Relaxed structures: R-3m MoB2(01-12) on Fm-3m MgO(100)

2 cells of MoB2(01-12) on 5 of MgO(100), with [2-1-10] along [011]; the film is strained by +3.0% and −1.7% in the plane and −0.2% along its normal. The learned potential PET-MAD placed the film on the substrate, for up to three pairs of terminations. DFT then relaxed up to 6 Å on each side of the interface, with the rest of the substrate held and the rest of the film rigid, and the same atoms of each slab alone.

The interface (40 B, 45 Mg, 20 Mo and 45 O atoms), relaxed in r2SCAN+rVV10:
150
Lattice="2.9591 0 0 0 14.7953 0 0 0 44.8" pbc="T T F"
Mg 2.956 0 7.207
O 1.477 1.479 7.191
Mg 2.956 2.959 7.207
O 1.477 4.438 7.191
Mg 2.956 5.918 7.207
O 1.477 7.398 7.191
Mg 2.956 8.877 7.207
O 1.477 10.357 7.191
Mg 2.956 11.836 7.207
O 1.477 13.316 7.191
O 2.956 -0.001 9.314
Mg 1.477 1.479 9.295
O 2.956 2.958 9.314
Mg 1.477 4.438 9.295
O 2.956 5.918 9.314
Mg 1.477 7.398 9.295
O 2.956 8.877 9.314
Mg 1.477 10.357 9.295
O 2.956 11.836 9.314
Mg 1.477 13.316 9.295
Mg 2.957 0 11.39
O 1.478 1.479 11.407
Mg 2.957 2.959 11.39
O 1.478 4.438 11.407
Mg 2.957 5.918 11.39
O 1.478 7.397 11.407
Mg 2.957 8.877 11.39
O 1.478 10.356 11.407
Mg 2.957 11.836 11.39
O 1.478 13.315 11.407
O 0 0 13.49
Mg 1.48 1.479 13.49
O 0 2.959 13.49
Mg 1.48 4.439 13.49
O 0 5.918 13.49
Mg 1.48 7.398 13.49
O 0 8.877 13.49
Mg 1.48 10.357 13.49
O 0 11.836 13.49
Mg 1.48 13.316 13.49
Mg 0 0 15.582
O 1.48 1.479 15.582
Mg 0 2.959 15.582
O 1.48 4.439 15.582
Mg 0 5.918 15.582
O 1.48 7.398 15.582
Mg 0 8.877 15.582
O 1.48 10.357 15.582
Mg 0 11.836 15.582
O 1.48 13.316 15.582
O 0 0 17.674
Mg 1.48 1.479 17.674
O 0 2.959 17.674
Mg 1.48 4.439 17.674
O 0 5.918 17.674
Mg 1.48 7.398 17.674
O 0 8.877 17.674
Mg 1.48 10.357 17.674
O 0 11.836 17.674
Mg 1.48 13.316 17.674
Mg 0 0.003 19.749
O 1.48 1.492 19.747
Mg 0 2.968 19.76
O 1.48 4.453 19.777
Mg 0 5.929 19.793
O 1.48 7.402 19.811
Mg 0 8.878 19.8
O 1.48 10.347 19.785
Mg 0 11.827 19.775
O 1.48 13.309 19.756
O 0.001 0.022 21.807
Mg 1.48 1.452 21.823
O 0.001 2.97 21.842
Mg 1.48 13.349 21.832
Mg 1.48 4.451 21.871
O 0 5.899 21.934
Mg 1.48 7.405 21.949
O 0 8.902 21.95
Mg 1.48 10.358 21.904
O 0.001 11.823 21.871
O 1.48 13.383 23.843
O 1.48 1.476 23.922
Mg 0.001 2.854 23.855
Mg 0.001 11.991 23.932
Mg 0.001 0.003 24.011
O 1.481 4.34 24.049
O 1.48 7.391 24.005
Mg 0.001 5.938 24.107
Mg 0 8.836 24.138
O 1.48 10.428 24.122
Mo 1.481 3.731 26.196
Mo 1.481 10.937 26.277
B 0.001 12.647 26.496
B 0.001 5.365 26.578
B 1.481 1.452 26.937
B 1.481 8.801 26.928
B 0.002 2.245 27.19
B 1.481 13.027 27.199
B 1.481 5.711 27.264
B 0.002 9.569 27.274
Mo 0.001 14.782 27.797
Mo 0.001 7.37 27.871
Mo 0.002 4.224 28.602
Mo 0.002 11.619 28.639
B 1.481 13.372 29.004
B 0.002 2.035 29.133
B 1.481 5.962 29.054
B 0.002 9.427 29.178
B 1.481 2.837 29.812
B 1.481 10.235 29.828
B 0.002 6.234 29.885
B 0.002 13.647 29.857
Mo 1.481 0.633 30.294
Mo 1.481 8.033 30.329
Mo 1.482 4.848 31.113
Mo 1.482 12.246 31.113
B 1.48 2.645 31.633
B 0.002 6.63 31.571
B 1.48 10.043 31.633
B 0.002 14.028 31.571
B 0.001 3.49 32.335
B 0.001 10.887 32.335
B 1.481 6.908 32.401
B 1.481 14.306 32.401
Mo 0.001 1.294 32.857
Mo 0.001 8.691 32.857
Mo 0.003 5.519 33.653
Mo 0.003 12.916 33.653
B 0 3.299 34.147
B 1.481 7.307 34.102
B 0 10.696 34.147
B 1.481 14.705 34.102
B 1.481 4.125 34.821
B 1.481 11.522 34.821
B 0.001 0.178 34.949
B 0.001 7.576 34.949
Mo 1.481 1.934 35.344
Mo 1.481 9.331 35.344
Mo 1.483 6.169 36.125
Mo 1.483 13.567 36.125
B 1.48 3.931 36.726
B 1.48 11.329 36.726
B 0.001 0.434 36.773
B 0.001 7.832 36.773
B 0.001 4.681 36.995
B 0.001 12.079 36.995
B 1.481 0.839 37.455
B 1.481 8.236 37.455
Mo 0.001 2.48 37.678
Mo 0.001 9.878 37.678

The strained slab of R-3m MoB2(01-12) alone (40 B and 20 Mo atoms), relaxed in r2SCAN+rVV10:
60
Lattice="2.9591 0 0 0 14.7953 0 0 0 25.6" pbc="T T F"
Mo 1.487 3.704 7.127
Mo 1.487 11.102 7.127
B 0.007 5.366 7.298
B 0.007 12.764 7.298
B 1.487 1.503 7.78
B 1.487 8.9 7.78
B 1.487 5.769 7.985
B 1.487 13.167 7.985
B 0.007 2.258 8.057
B 0.007 9.656 8.057
Mo 0.007 0.051 8.653
Mo 0.007 7.449 8.653
Mo 0.007 4.277 9.439
Mo 0.007 11.675 9.439
B 1.487 6.022 9.828
B 1.487 13.42 9.828
B 0.007 2.09 9.978
B 0.007 9.488 9.978
B 1.487 2.901 10.641
B 1.487 10.298 10.641
B 0.007 6.292 10.679
B 0.007 13.689 10.679
Mo 1.487 0.689 11.123
Mo 1.487 8.087 11.123
Mo 1.487 4.907 11.93
Mo 1.487 12.305 11.93
B 1.486 2.704 12.45
B 0.007 6.689 12.387
B 1.486 10.102 12.45
B 0.007 14.086 12.387
B 0.007 3.548 13.151
B 1.487 6.967 13.217
B 0.007 10.946 13.151
B 1.487 14.365 13.217
Mo 0.007 1.352 13.674
Mo 0.007 8.75 13.674
Mo 0.009 5.578 14.469
Mo 0.009 12.975 14.469
B 1.487 7.366 14.918
B 1.487 14.764 14.918
B 0.006 3.357 14.964
B 0.006 10.755 14.964
B 1.486 4.183 15.637
B 1.486 11.581 15.637
B 0.007 0.237 15.766
B 0.007 7.634 15.766
Mo 1.486 1.992 16.16
Mo 1.486 9.39 16.16
Mo 1.489 6.228 16.942
Mo 1.489 13.626 16.942
B 1.486 3.99 17.542
B 1.486 11.388 17.542
B 0.007 0.493 17.589
B 0.007 7.891 17.589
B 0.006 4.74 17.811
B 0.006 12.138 17.811
B 1.487 0.897 18.271
B 1.487 8.295 18.271
Mo 0.007 2.539 18.495
Mo 0.007 9.937 18.495
